Relaxed point defects in BaSr4Te5 (I4/mmm)

Each is one defect in a periodic cell, named by the atoms that it adds and removes. Nearby atoms may have rearranged, and its site needn't be the most stable one. Unless it was free, the lattice is the bulk crystal's, which may come from another functional.

One Te vacancy (Ba6Sr24Te29), relaxed in r2SCAN+rVV10:
59
Lattice="9.5464 -4.7732 0 19.0928 4.7732 0 -7.1598 -2.3866 16.8396" pbc="T T T"
Ba 9.544 -4.767 -0.001
Te 7.143 -2.365 0
Te 11.875 -2.324 0
Ba 14.428 -0.114 0
Ba 19.056 -0.096 0
Ba 23.868 -0.007 0.001
Ba 4.81 0.096 0
Ba 9.439 0.114 0
Te 11.991 2.324 0
Te 16.723 2.365 0
Te 21.479 2.387 0
Sr 2.387 -2.387 3.399
Sr 7.154 -2.384 3.413
Sr 11.92 -2.377 3.409
Sr 16.707 -2.387 3.445
Te 4.769 0.01 3.449
Te 19.098 -0.009 3.45
Sr 11.946 2.377 3.409
Sr 16.711 2.383 3.413
Te 9.543 -4.771 3.454
Te 9.538 0.007 3.454
Te 14.327 -0.009 3.456
Te 23.87 -0.003 3.456
Te 2.387 -2.385 6.739
Te 7.158 -2.384 6.744
Te 11.932 -2.384 6.744
Te 11.934 2.385 6.744
Te 16.707 2.385 6.745
Sr 4.773 -4.773 6.769
Sr 9.546 -4.772 6.763
Te 16.707 -2.386 6.754
Sr 4.77 0 6.769
Sr 9.547 -0.001 6.772
Sr 14.32 0.001 6.774
Sr 19.097 0.001 6.769
Te 4.772 -4.772 10.095
Te 9.546 -4.774 10.085
Sr 2.387 -2.388 10.065
Sr 7.159 -2.386 10.068
Sr 11.937 -2.387 10.071
Sr 16.707 -2.387 10.076
Te 4.774 -0.002 10.095
Te 9.548 -0.002 10.096
Te 14.319 -0.002 10.101
Te 19.092 0.002 10.095
Sr 11.933 2.386 10.071
Sr 16.703 2.385 10.07
Sr 4.76 -4.763 13.431
Sr 9.546 -4.773 13.394
Te -2.392 -2.378 13.39
Te 2.379 -2.378 13.384
Te 7.168 -2.393 13.386
Te 11.937 -2.397 13.391
Te 16.71 -2.389 13.386
Sr 4.786 -0.01 13.431
Sr 9.552 -0.002 13.427
Sr 14.319 0 13.441
Sr 19.088 0.004 13.427
Te 11.929 2.389 13.384
